Relaxed structures from a DFT study of these cases:
- a single Ir adatom on bare TaC(100)
- a 2-atom Ir cluster on bare TaC(100)
- a 3-atom Ir cluster on bare TaC(100)
- a 4-atom Ir cluster on bare TaC(100)
- a 5-atom Ir cluster on bare TaC(100)
- a 6-atom Ir cluster on bare TaC(100)

They can include metastable forms and reference structures, such as a clean host or a free molecule. Learned potentials proposed many of the starting structures, and made any amorphous part.

A slab (C52Ir5Ta52), relaxed in RPBE with the first 52 atoms held:
109
Lattice="11.3545 0 0 0 11.3545 0 0 0 25.2" pbc="T T F"
C 0 0 2
Ta 2.184 0.437 2
C 4.367 0.873 2
Ta 6.551 1.31 2
C 8.734 1.747 2
Ta 10.918 2.184 2
C 1.747 2.62 2
Ta 3.93 3.057 2
C 6.114 3.494 2
Ta 8.298 3.93 2
C 10.481 4.367 2
Ta 1.31 4.804 2
C 3.494 5.24 2
Ta 5.677 5.677 2
C 7.861 6.114 2
Ta 10.044 6.551 2
C 0.873 6.987 2
Ta 3.057 7.424 2
C 5.24 7.861 2
Ta 7.424 8.298 2
C 9.608 8.734 2
Ta 0.437 9.171 2
C 2.62 9.608 2
Ta 4.804 10.044 2
C 6.987 10.481 2
Ta 9.171 10.918 2
Ta 0 0 4.227
C 2.184 0.437 4.227
Ta 4.367 0.873 4.227
C 6.551 1.31 4.227
Ta 8.734 1.747 4.227
C 10.918 2.184 4.227
Ta 1.747 2.62 4.227
C 3.93 3.057 4.227
Ta 6.114 3.494 4.227
C 8.298 3.93 4.227
Ta 10.481 4.367 4.227
C 1.31 4.804 4.227
Ta 3.494 5.24 4.227
C 5.677 5.677 4.227
Ta 7.861 6.114 4.227
C 10.044 6.551 4.227
Ta 0.873 6.987 4.227
C 3.057 7.424 4.227
Ta 5.24 7.861 4.227
C 7.424 8.298 4.227
Ta 9.608 8.734 4.227
C 0.437 9.171 4.227
Ta 2.62 9.608 4.227
C 4.804 10.044 4.227
Ta 6.987 10.481 4.227
C 9.171 10.918 4.227
Ta 2.205 0.427 6.391
Ta 10.896 2.194 6.391
Ta 3.939 3.06 6.395
Ta 1.287 4.828 6.423
Ta 5.678 5.686 6.406
Ta 7.423 8.289 6.406
Ta 0.46 9.147 6.423
Ta 9.162 10.915 6.395
C 4.359 0.886 6.526
Ta 6.551 1.31 6.518
C 8.742 1.734 6.526
C 1.742 2.626 6.5
C 6.101 3.502 6.527
Ta 8.293 3.92 6.525
C 10.485 4.355 6.534
C 3.482 5.25 6.507
C 7.855 6.111 6.53
Ta 10.037 6.518 6.536
C 0.874 6.987 6.521
Ta 3.064 7.457 6.536
C 5.247 7.864 6.53
C 9.619 8.724 6.507
C 2.616 9.62 6.534
Ta 4.808 10.054 6.526
C 6.999 10.474 6.527
C 0.005 11.349 6.5
Ta 0.006 -0.001 8.572
C 6.551 1.31 8.589
Ta 1.74 2.621 8.572
C 8.276 3.896 8.623
Ta 3.465 5.214 8.601
Ta 9.636 8.761 8.601
C 4.825 10.078 8.623
Ta 4.301 0.936 8.725
Ta 8.801 1.685 8.724
Ta 6.035 3.539 8.72
Ta 10.546 4.312 8.727
Ta 7.816 6.146 8.72
Ta 0.874 6.987 8.658
Ta 5.286 7.829 8.72
Ta 2.555 9.663 8.727
Ta 7.066 10.436 8.721
C 2.167 0.454 8.761
C 10.935 2.166 8.761
C 3.903 3.069 8.785
C 1.309 4.79 8.791
C 5.663 5.684 8.77
C 10.065 6.59 8.752
C 3.036 7.385 8.752
C 7.438 8.291 8.77
C 0.438 9.185 8.791
C 9.198 10.905 8.785
Ir 6.551 1.31 10.5
Ir 8.109 3.632 10.537
Ir 4.993 10.343 10.537
Ir 9.625 5.883 10.585
Ir 3.476 8.092 10.585

A slab (C52Ir5Ta52), relaxed in PBEsol with the first 52 atoms held:
109
Lattice="11.3545 0 0 0 11.3545 0 0 0 25.2" pbc="T T F"
C 0 0 2
Ta 2.184 0.437 2
C 4.367 0.873 2
Ta 6.551 1.31 2
C 8.734 1.747 2
Ta 10.918 2.184 2
C 1.747 2.62 2
Ta 3.93 3.057 2
C 6.114 3.494 2
Ta 8.298 3.93 2
C 10.481 4.367 2
Ta 1.31 4.804 2
C 3.494 5.24 2
Ta 5.677 5.677 2
C 7.861 6.114 2
Ta 10.044 6.551 2
C 0.873 6.987 2
Ta 3.057 7.424 2
C 5.24 7.861 2
Ta 7.424 8.298 2
C 9.608 8.734 2
Ta 0.437 9.171 2
C 2.62 9.608 2
Ta 4.804 10.044 2
C 6.987 10.481 2
Ta 9.171 10.918 2
Ta 0 0 4.227
C 2.184 0.437 4.227
Ta 4.367 0.873 4.227
C 6.551 1.31 4.227
Ta 8.734 1.747 4.227
C 10.918 2.184 4.227
Ta 1.747 2.62 4.227
C 3.93 3.057 4.227
Ta 6.114 3.494 4.227
C 8.298 3.93 4.227
Ta 10.481 4.367 4.227
C 1.31 4.804 4.227
Ta 3.494 5.24 4.227
C 5.677 5.677 4.227
Ta 7.861 6.114 4.227
C 10.044 6.551 4.227
Ta 0.873 6.987 4.227
C 3.057 7.424 4.227
Ta 5.24 7.861 4.227
C 7.424 8.298 4.227
Ta 9.608 8.734 4.227
C 0.437 9.171 4.227
Ta 2.62 9.608 4.227
C 4.804 10.044 4.227
Ta 6.987 10.481 4.227
C 9.171 10.918 4.227
Ta 2.206 0.429 6.359
Ta 10.895 2.192 6.359
Ta 3.94 3.061 6.361
Ta 1.285 4.829 6.386
Ta 5.677 5.684 6.371
Ta 7.425 8.291 6.371
Ta 0.463 9.146 6.386
Ta 9.162 10.915 6.361
C 4.359 0.886 6.478
Ta 6.551 1.309 6.467
C 8.742 1.735 6.478
C 1.742 2.627 6.454
C 6.1 3.5 6.479
Ta 8.293 3.922 6.482
C 10.486 4.353 6.483
C 3.481 5.251 6.463
C 7.853 6.112 6.478
Ta 10.037 6.515 6.491
C 0.873 6.987 6.476
Ta 3.064 7.459 6.491
C 5.249 7.862 6.478
C 9.621 8.724 6.463
C 2.616 9.622 6.482
Ta 4.809 10.053 6.482
C 7.002 10.473 6.479
C 0.006 11.347 6.454
Ta 0.005 0.001 8.496
C 6.551 1.31 8.506
Ta 1.743 2.619 8.496
C 8.272 3.891 8.543
Ta 3.467 5.216 8.526
Ta 9.635 8.759 8.526
C 4.83 10.083 8.543
Ta 4.298 0.942 8.635
Ta 8.803 1.678 8.635
Ta 6.029 3.541 8.632
Ta 10.555 4.302 8.632
Ta 7.807 6.149 8.624
Ta 0.874 6.987 8.577
Ta 5.295 7.825 8.623
Ta 2.547 9.672 8.631
Ta 7.072 10.433 8.632
C 2.167 0.456 8.674
C 10.935 2.164 8.674
C 3.902 3.071 8.695
C 1.308 4.789 8.7
C 5.663 5.685 8.685
C 10.068 6.592 8.682
C 3.034 7.383 8.681
C 7.439 8.29 8.685
C 0.439 9.186 8.7
C 9.2 10.903 8.695
Ir 6.551 1.31 10.381
Ir 8.088 3.597 10.416
Ir 9.584 5.818 10.449
Ir 3.518 8.157 10.449
Ir 5.014 10.377 10.416

A slab (C52Ir5Ta52), relaxed in RPBE with the first 52 atoms held:
109
Lattice="11.3545 0 0 0 11.3545 0 0 0 25.2" pbc="T T F"
C 0 0 2
Ta 2.184 0.437 2
C 4.367 0.873 2
Ta 6.551 1.31 2
C 8.734 1.747 2
Ta 10.918 2.184 2
C 1.747 2.62 2
Ta 3.93 3.057 2
C 6.114 3.494 2
Ta 8.298 3.93 2
C 10.481 4.367 2
Ta 1.31 4.804 2
C 3.494 5.24 2
Ta 5.677 5.677 2
C 7.861 6.114 2
Ta 10.044 6.551 2
C 0.873 6.987 2
Ta 3.057 7.424 2
C 5.24 7.861 2
Ta 7.424 8.298 2
C 9.608 8.734 2
Ta 0.437 9.171 2
C 2.62 9.608 2
Ta 4.804 10.044 2
C 6.987 10.481 2
Ta 9.171 10.918 2
Ta 0 0 4.227
C 2.184 0.437 4.227
Ta 4.367 0.873 4.227
C 6.551 1.31 4.227
Ta 8.734 1.747 4.227
C 10.918 2.184 4.227
Ta 1.747 2.62 4.227
C 3.93 3.057 4.227
Ta 6.114 3.494 4.227
C 8.298 3.93 4.227
Ta 10.481 4.367 4.227
C 1.31 4.804 4.227
Ta 3.494 5.24 4.227
C 5.677 5.677 4.227
Ta 7.861 6.114 4.227
C 10.044 6.551 4.227
Ta 0.873 6.987 4.227
C 3.057 7.424 4.227
Ta 5.24 7.861 4.227
C 7.424 8.298 4.227
Ta 9.608 8.734 4.227
C 0.437 9.171 4.227
Ta 2.62 9.608 4.227
C 4.804 10.044 4.227
Ta 6.987 10.481 4.227
C 9.171 10.918 4.227
Ta 2.184 0.437 6.406
Ta 6.562 1.319 6.426
Ta 10.902 2.188 6.428
Ta 3.935 3.072 6.428
Ta 1.301 4.816 6.426
Ta 3.066 7.412 6.426
Ta 0.432 9.155 6.428
Ta 4.819 10.039 6.428
Ta 9.159 10.909 6.426
C 4.367 0.876 6.504
C 8.735 1.741 6.532
C 1.744 2.62 6.504
C 6.106 3.487 6.538
Ta 8.295 3.931 6.514
C 10.488 4.359 6.538
C 3.488 5.239 6.532
Ta 5.678 5.679 6.513
C 7.861 6.114 6.477
Ta 10.044 6.548 6.514
C 0.879 6.988 6.532
C 5.234 7.868 6.538
Ta 7.426 8.297 6.513
C 9.615 8.741 6.538
C 2.623 9.607 6.504
C 6.986 10.487 6.532
C 0 11.352 6.504
Ta 0.012 0.012 8.596
Ta 4.355 0.861 8.596
Ta 1.759 2.608 8.596
C 8.302 3.9 8.613
C 5.647 5.673 8.612
C 10.075 6.555 8.612
C 7.42 8.328 8.612
Ta 2.608 9.62 8.596
Ta 8.743 1.724 8.678
Ta 6.067 3.427 8.743
Ta 10.548 4.32 8.743
Ta 3.471 5.231 8.678
Ta 7.861 6.114 8.664
Ta 0.896 6.996 8.678
Ta 5.174 7.908 8.743
Ta 9.655 8.801 8.743
Ta 6.978 10.504 8.678
C 2.183 0.437 8.781
C 6.535 1.297 8.799
C 10.934 2.174 8.785
C 3.921 3.041 8.785
C 1.323 4.789 8.799
C 3.044 7.439 8.799
C 0.446 9.187 8.785
C 4.788 10.054 8.785
C 9.186 10.931 8.799
Ir 8.255 4.178 10.543
Ir 5.925 5.72 10.543
Ir 9.796 6.508 10.543
Ir 7.467 8.05 10.543
Ir 7.861 6.114 12.273

A slab (C52Ir5Ta52), relaxed in PBEsol with the first 52 atoms held:
109
Lattice="11.3545 0 0 0 11.3545 0 0 0 25.2" pbc="T T F"
C 0 0 2
Ta 2.184 0.437 2
C 4.367 0.873 2
Ta 6.551 1.31 2
C 8.734 1.747 2
Ta 10.918 2.184 2
C 1.747 2.62 2
Ta 3.93 3.057 2
C 6.114 3.494 2
Ta 8.298 3.93 2
C 10.481 4.367 2
Ta 1.31 4.804 2
C 3.494 5.24 2
Ta 5.677 5.677 2
C 7.861 6.114 2
Ta 10.044 6.551 2
C 0.873 6.987 2
Ta 3.057 7.424 2
C 5.24 7.861 2
Ta 7.424 8.298 2
C 9.608 8.734 2
Ta 0.437 9.171 2
C 2.62 9.608 2
Ta 4.804 10.044 2
C 6.987 10.481 2
Ta 9.171 10.918 2
Ta 0 0 4.227
C 2.184 0.437 4.227
Ta 4.367 0.873 4.227
C 6.551 1.31 4.227
Ta 8.734 1.747 4.227
C 10.918 2.184 4.227
Ta 1.747 2.62 4.227
C 3.93 3.057 4.227
Ta 6.114 3.494 4.227
C 8.298 3.93 4.227
Ta 10.481 4.367 4.227
C 1.31 4.804 4.227
Ta 3.494 5.24 4.227
C 5.677 5.677 4.227
Ta 7.861 6.114 4.227
C 10.044 6.551 4.227
Ta 0.873 6.987 4.227
C 3.057 7.424 4.227
Ta 5.24 7.861 4.227
C 7.424 8.298 4.227
Ta 9.608 8.734 4.227
C 0.437 9.171 4.227
Ta 2.62 9.608 4.227
C 4.804 10.044 4.227
Ta 6.987 10.481 4.227
C 9.171 10.918 4.227
Ta 2.184 0.437 6.371
Ta 6.564 1.319 6.389
Ta 10.902 2.188 6.391
Ta 3.935 3.073 6.391
Ta 1.301 4.817 6.389
C 7.861 6.114 6.425
Ta 3.066 7.411 6.389
Ta 0.432 9.154 6.391
Ta 4.82 10.04 6.391
Ta 9.158 10.909 6.389
C 4.368 0.877 6.46
C 8.735 1.741 6.484
C 1.743 2.621 6.46
C 6.106 3.488 6.488
Ta 8.295 3.93 6.464
C 10.487 4.359 6.488
C 3.488 5.239 6.484
Ta 5.677 5.68 6.463
Ta 10.044 6.548 6.464
C 0.879 6.988 6.484
C 5.234 7.869 6.488
Ta 7.427 8.297 6.463
C 9.616 8.74 6.488
C 2.624 9.607 6.46
C 6.987 10.487 6.484
C -0.001 11.351 6.46
Ta 0.011 0.012 8.52
Ta 4.356 0.861 8.521
Ta 1.759 2.609 8.521
C 8.302 3.896 8.535
C 5.643 5.672 8.535
C 10.079 6.555 8.535
C 7.419 8.332 8.535
Ta 2.608 9.619 8.521
Ta 8.743 1.725 8.594
Ta 6.068 3.428 8.649
Ta 10.547 4.321 8.649
Ta 3.472 5.231 8.594
Ta 7.861 6.114 8.569
Ta 0.895 6.997 8.594
Ta 5.174 7.907 8.649
Ta 9.654 8.8 8.649
Ta 6.978 10.502 8.594
C 2.184 0.437 8.688
C 6.536 1.298 8.709
C 10.932 2.175 8.696
C 3.922 3.042 8.696
C 1.322 4.789 8.709
C 3.045 7.439 8.709
C 0.445 9.185 8.696
C 4.789 10.053 8.696
C 9.186 10.93 8.709
Ir 8.247 4.21 10.43
Ir 5.957 5.729 10.43
Ir 9.765 6.499 10.43
Ir 7.476 8.018 10.43
Ir 7.861 6.114 12.118

A slab (C52Ir6Ta52), relaxed in r2SCAN+rVV10 with the first 52 atoms held:
110
Lattice="11.3545 0 0 0 11.3545 0 0 0 25.2" pbc="T T F"
C 0 0 2
Ta 2.184 0.437 2
C 4.367 0.873 2
Ta 6.551 1.31 2
C 8.734 1.747 2
Ta 10.918 2.184 2
C 1.747 2.62 2
Ta 3.93 3.057 2
C 6.114 3.494 2
Ta 8.298 3.93 2
C 10.481 4.367 2
Ta 1.31 4.804 2
C 3.494 5.24 2
Ta 5.677 5.677 2
C 7.861 6.114 2
Ta 10.044 6.551 2
C 0.873 6.987 2
Ta 3.057 7.424 2
C 5.24 7.861 2
Ta 7.424 8.298 2
C 9.608 8.734 2
Ta 0.437 9.171 2
C 2.62 9.608 2
Ta 4.804 10.044 2
C 6.987 10.481 2
Ta 9.171 10.918 2
Ta 0 0 4.227
C 2.184 0.437 4.227
Ta 4.367 0.873 4.227
C 6.551 1.31 4.227
Ta 8.734 1.747 4.227
C 10.918 2.184 4.227
Ta 1.747 2.62 4.227
C 3.93 3.057 4.227
Ta 6.114 3.494 4.227
C 8.298 3.93 4.227
Ta 10.481 4.367 4.227
C 1.31 4.804 4.227
Ta 3.494 5.24 4.227
C 5.677 5.677 4.227
Ta 7.861 6.114 4.227
C 10.044 6.551 4.227
Ta 0.873 6.987 4.227
C 3.057 7.424 4.227
Ta 5.24 7.861 4.227
C 7.424 8.298 4.227
Ta 9.608 8.734 4.227
C 0.437 9.171 4.227
Ta 2.62 9.608 4.227
C 4.804 10.044 4.227
Ta 6.987 10.481 4.227
C 9.171 10.918 4.227
Ta 2.164 0.423 6.404
Ta 6.57 1.326 6.395
Ta 3.924 3.065 6.383
C 10.482 4.362 6.441
Ta 1.328 4.791 6.41
Ta 5.677 5.677 6.4
Ta 10.027 6.563 6.41
C 0.872 6.992 6.441
Ta 7.431 8.289 6.383
Ta 4.785 10.028 6.396
Ta 9.191 10.931 6.404
C 0 0 6.51
C 4.368 0.87 6.471
C 8.732 1.746 6.495
Ta 10.923 2.179 6.491
C 1.755 2.604 6.501
C 6.112 3.494 6.488
Ta 8.303 3.939 6.485
C 3.509 5.236 6.504
C 7.845 6.119 6.503
Ta 3.051 7.415 6.485
C 5.243 7.861 6.488
C 9.6 8.75 6.501
Ta 0.432 9.175 6.491
C 2.622 9.607 6.495
C 6.986 10.484 6.471
Ta 4.396 0.879 8.541
C 1.315 4.798 8.511
C 10.039 6.556 8.511
Ta 6.959 10.475 8.541
Ta 8.667 1.663 8.615
C 10.914 2.153 8.624
Ta 6.093 3.491 8.585
C 8.269 3.913 8.631
Ta 10.502 4.393 8.6
Ta 0.852 6.961 8.6
C 3.086 7.441 8.631
Ta 5.261 7.863 8.585
C 0.44 9.201 8.624
Ta 2.687 9.691 8.615
Ta 0 0 8.658
C 6.544 1.304 8.728
Ta 1.827 2.575 8.668
C 3.952 3.042 8.716
Ta 3.552 5.198 8.676
C 5.677 5.677 8.728
Ta 7.803 6.156 8.676
C 7.403 8.312 8.716
Ta 9.527 8.78 8.668
C 4.811 10.05 8.727
C 2.203 0.437 8.75
C 9.151 10.917 8.75
Ir 1.29 4.801 10.435
Ir 10.065 6.554 10.435
Ir 10.983 2.686 10.475
Ir 8.771 4.199 10.482
Ir 2.583 7.156 10.482
Ir 0.373 8.669 10.475

A slab (C52Ir6Ta52), relaxed in r2SCAN+rVV10 with the first 52 atoms held:
110
Lattice="11.3545 0 0 0 11.3545 0 0 0 25.2" pbc="T T F"
C 0 0 2
Ta 2.184 0.437 2
C 4.367 0.873 2
Ta 6.551 1.31 2
C 8.734 1.747 2
Ta 10.918 2.184 2
C 1.747 2.62 2
Ta 3.93 3.057 2
C 6.114 3.494 2
Ta 8.298 3.93 2
C 10.481 4.367 2
Ta 1.31 4.804 2
C 3.494 5.24 2
Ta 5.677 5.677 2
C 7.861 6.114 2
Ta 10.044 6.551 2
C 0.873 6.987 2
Ta 3.057 7.424 2
C 5.24 7.861 2
Ta 7.424 8.298 2
C 9.608 8.734 2
Ta 0.437 9.171 2
C 2.62 9.608 2
Ta 4.804 10.044 2
C 6.987 10.481 2
Ta 9.171 10.918 2
Ta 0 0 4.227
C 2.184 0.437 4.227
Ta 4.367 0.873 4.227
C 6.551 1.31 4.227
Ta 8.734 1.747 4.227
C 10.918 2.184 4.227
Ta 1.747 2.62 4.227
C 3.93 3.057 4.227
Ta 6.114 3.494 4.227
C 8.298 3.93 4.227
Ta 10.481 4.367 4.227
C 1.31 4.804 4.227
Ta 3.494 5.24 4.227
C 5.677 5.677 4.227
Ta 7.861 6.114 4.227
C 10.044 6.551 4.227
Ta 0.873 6.987 4.227
C 3.057 7.424 4.227
Ta 5.24 7.861 4.227
C 7.424 8.298 4.227
Ta 9.608 8.734 4.227
C 0.437 9.171 4.227
Ta 2.62 9.608 4.227
C 4.804 10.044 4.227
Ta 6.987 10.481 4.227
C 9.171 10.918 4.227
Ta 6.537 1.314 6.375
Ta 10.944 2.187 6.399
Ta 3.904 3.051 6.403
Ta 8.306 3.959 6.389
Ta 5.668 5.683 6.385
C 0.875 6.987 6.445
Ta 7.439 8.278 6.387
Ta 4.788 10.035 6.393
Ta 9.181 10.908 6.369
C 11.34 0.008 6.502
Ta 2.171 0.426 6.511
C 4.37 0.871 6.492
C 8.732 1.753 6.475
C 1.748 2.616 6.519
C 6.109 3.495 6.479
C 10.475 4.36 6.511
Ta 1.313 4.798 6.48
C 3.504 5.23 6.512
C 7.856 6.114 6.502
Ta 10.049 6.555 6.486
Ta 3.056 7.415 6.457
C 5.252 7.86 6.499
C 9.601 8.741 6.508
Ta 0.443 9.187 6.493
C 2.633 9.609 6.495
C 6.984 10.48 6.479
Ta 8.703 1.75 8.531
Ta 6.13 3.495 8.542
C 3.1 7.434 8.537
Ta 6.98 10.487 8.538
C 2.231 0.473 8.642
Ta 4.425 0.901 8.58
C 1.325 4.769 8.551
Ta 7.845 6.106 8.615
C 10.018 6.545 8.558
Ta 0.885 6.98 8.606
Ta 5.27 7.86 8.612
C 0.416 9.173 8.563
Ta 11.256 0.024 8.675
C 6.557 1.312 8.72
C 10.891 2.174 8.711
Ta 1.763 2.629 8.684
C 3.956 3.062 8.721
C 8.298 3.923 8.731
Ta 10.438 4.304 8.688
Ta 3.562 5.214 8.7
C 5.696 5.662 8.721
C 7.41 8.311 8.726
Ta 9.527 8.764 8.695
Ta 2.724 9.609 8.703
C 4.825 10.05 8.701
C 9.146 10.931 8.7
Ir 1.205 5.042 10.448
Ir 10.339 6.713 10.472
Ir 2.795 7.331 10.45
Ir 0.463 8.997 10.49
Ir 1.805 11.31 10.457
Ir 0.883 7.012 12.138

A slab (C52Ir6Ta52), relaxed in RPBE with the first 52 atoms held:
110
Lattice="11.3545 0 0 0 11.3545 0 0 0 25.2" pbc="T T F"
C 0 0 2
Ta 2.184 0.437 2
C 4.367 0.873 2
Ta 6.551 1.31 2
C 8.734 1.747 2
Ta 10.918 2.184 2
C 1.747 2.62 2
Ta 3.93 3.057 2
C 6.114 3.494 2
Ta 8.298 3.93 2
C 10.481 4.367 2
Ta 1.31 4.804 2
C 3.494 5.24 2
Ta 5.677 5.677 2
C 7.861 6.114 2
Ta 10.044 6.551 2
C 0.873 6.987 2
Ta 3.057 7.424 2
C 5.24 7.861 2
Ta 7.424 8.298 2
C 9.608 8.734 2
Ta 0.437 9.171 2
C 2.62 9.608 2
Ta 4.804 10.044 2
C 6.987 10.481 2
Ta 9.171 10.918 2
Ta 0 0 4.227
C 2.184 0.437 4.227
Ta 4.367 0.873 4.227
C 6.551 1.31 4.227
Ta 8.734 1.747 4.227
C 10.918 2.184 4.227
Ta 1.747 2.62 4.227
C 3.93 3.057 4.227
Ta 6.114 3.494 4.227
C 8.298 3.93 4.227
Ta 10.481 4.367 4.227
C 1.31 4.804 4.227
Ta 3.494 5.24 4.227
C 5.677 5.677 4.227
Ta 7.861 6.114 4.227
C 10.044 6.551 4.227
Ta 0.873 6.987 4.227
C 3.057 7.424 4.227
Ta 5.24 7.861 4.227
C 7.424 8.298 4.227
Ta 9.608 8.734 4.227
C 0.437 9.171 4.227
Ta 2.62 9.608 4.227
C 4.804 10.044 4.227
Ta 6.987 10.481 4.227
C 9.171 10.918 4.227
Ta 2.167 0.424 6.438
Ta 6.567 1.323 6.428
Ta 3.925 3.063 6.418
Ta 1.324 4.794 6.439
Ta 5.677 5.677 6.436
Ta 10.03 6.561 6.439
Ta 7.43 8.291 6.418
Ta 4.788 10.031 6.428
Ta 9.188 10.93 6.438
C 0 0 6.536
C 4.37 0.871 6.497
C 8.733 1.748 6.524
Ta 10.921 2.18 6.514
C 1.753 2.606 6.527
C 6.112 3.493 6.514
Ta 8.303 3.938 6.51
C 10.482 4.363 6.477
C 3.507 5.236 6.53
C 7.848 6.118 6.53
C 0.873 6.991 6.477
Ta 3.052 7.416 6.51
C 5.242 7.862 6.513
C 9.601 8.749 6.528
Ta 0.434 9.174 6.514
C 2.621 9.607 6.524
C 6.985 10.483 6.497
Ta 4.391 0.877 8.596
Ta 6.093 3.489 8.64
C 1.321 4.793 8.581
C 10.033 6.561 8.58
Ta 5.262 7.865 8.639
Ta 6.963 10.477 8.596
Ta 0 0 8.714
Ta 8.673 1.67 8.673
C 10.916 2.157 8.688
Ta 1.824 2.575 8.712
C 8.27 3.917 8.691
Ta 10.495 4.386 8.665
Ta 3.553 5.198 8.72
Ta 7.801 6.156 8.719
Ta 0.86 6.968 8.665
C 3.085 7.437 8.692
Ta 9.531 8.78 8.712
C 0.439 9.198 8.688
Ta 2.682 9.684 8.673
C 2.203 0.434 8.82
C 6.543 1.304 8.797
C 3.952 3.04 8.786
C 5.677 5.677 8.799
C 7.403 8.314 8.786
C 4.812 10.05 8.797
C 9.152 10.92 8.82
Ir 1.271 4.82 10.531
Ir 10.084 6.533 10.531
Ir 10.974 2.653 10.576
Ir 8.73 4.169 10.582
Ir 2.624 7.183 10.582
Ir 0.38 8.7 10.576

A slab (C52Ir6Ta52), relaxed in PBEsol with the first 52 atoms held:
110
Lattice="11.3545 0 0 0 11.3545 0 0 0 25.2" pbc="T T F"
C 0 0 2
Ta 2.184 0.437 2
C 4.367 0.873 2
Ta 6.551 1.31 2
C 8.734 1.747 2
Ta 10.918 2.184 2
C 1.747 2.62 2
Ta 3.93 3.057 2
C 6.114 3.494 2
Ta 8.298 3.93 2
C 10.481 4.367 2
Ta 1.31 4.804 2
C 3.494 5.24 2
Ta 5.677 5.677 2
C 7.861 6.114 2
Ta 10.044 6.551 2
C 0.873 6.987 2
Ta 3.057 7.424 2
C 5.24 7.861 2
Ta 7.424 8.298 2
C 9.608 8.734 2
Ta 0.437 9.171 2
C 2.62 9.608 2
Ta 4.804 10.044 2
C 6.987 10.481 2
Ta 9.171 10.918 2
Ta 0 0 4.227
C 2.184 0.437 4.227
Ta 4.367 0.873 4.227
C 6.551 1.31 4.227
Ta 8.734 1.747 4.227
C 10.918 2.184 4.227
Ta 1.747 2.62 4.227
C 3.93 3.057 4.227
Ta 6.114 3.494 4.227
C 8.298 3.93 4.227
Ta 10.481 4.367 4.227
C 1.31 4.804 4.227
Ta 3.494 5.24 4.227
C 5.677 5.677 4.227
Ta 7.861 6.114 4.227
C 10.044 6.551 4.227
Ta 0.873 6.987 4.227
C 3.057 7.424 4.227
Ta 5.24 7.861 4.227
C 7.424 8.298 4.227
Ta 9.608 8.734 4.227
C 0.437 9.171 4.227
Ta 2.62 9.608 4.227
C 4.804 10.044 4.227
Ta 6.987 10.481 4.227
C 9.171 10.918 4.227
Ta 2.167 0.423 6.401
Ta 6.566 1.325 6.389
Ta 3.925 3.063 6.386
C 10.479 4.363 6.419
Ta 1.327 4.79 6.393
Ta 5.677 5.677 6.397
Ta 10.028 6.564 6.393
C 0.875 6.992 6.419
Ta 7.429 8.291 6.385
Ta 4.788 10.029 6.389
Ta 9.188 10.931 6.401
C 0 0 6.491
C 4.369 0.869 6.454
C 8.733 1.748 6.477
Ta 10.922 2.178 6.468
C 1.753 2.604 6.48
C 6.11 3.494 6.469
Ta 8.298 3.938 6.464
C 3.507 5.236 6.481
C 7.848 6.118 6.481
Ta 3.056 7.416 6.464
C 5.244 7.86 6.469
C 9.601 8.75 6.48
Ta 0.432 9.177 6.468
C 2.621 9.606 6.477
C 6.985 10.486 6.454
Ta 4.391 0.88 8.521
C 1.328 4.788 8.503
C 10.026 6.566 8.503
Ta 6.963 10.475 8.521
Ta 0 0 8.625
Ta 8.67 1.667 8.585
C 10.918 2.154 8.618
Ta 1.825 2.575 8.62
Ta 6.09 3.492 8.559
C 8.266 3.918 8.63
Ta 10.502 4.396 8.555
Ta 3.553 5.196 8.624
Ta 7.802 6.159 8.624
Ta 0.852 6.959 8.555
C 3.089 7.436 8.63
Ta 5.265 7.863 8.559
Ta 9.53 8.779 8.62
C 0.437 9.201 8.618
Ta 2.684 9.687 8.586
C 2.202 0.433 8.73
C 6.544 1.305 8.705
C 3.95 3.041 8.705
C 5.677 5.677 8.712
C 7.405 8.314 8.705
C 4.811 10.05 8.705
C 9.153 10.921 8.73
Ir 1.216 4.851 10.418
Ir 10.138 6.504 10.418
Ir 10.964 2.712 10.46
Ir 8.805 4.192 10.472
Ir 2.55 7.163 10.472
Ir 0.391 8.642 10.46
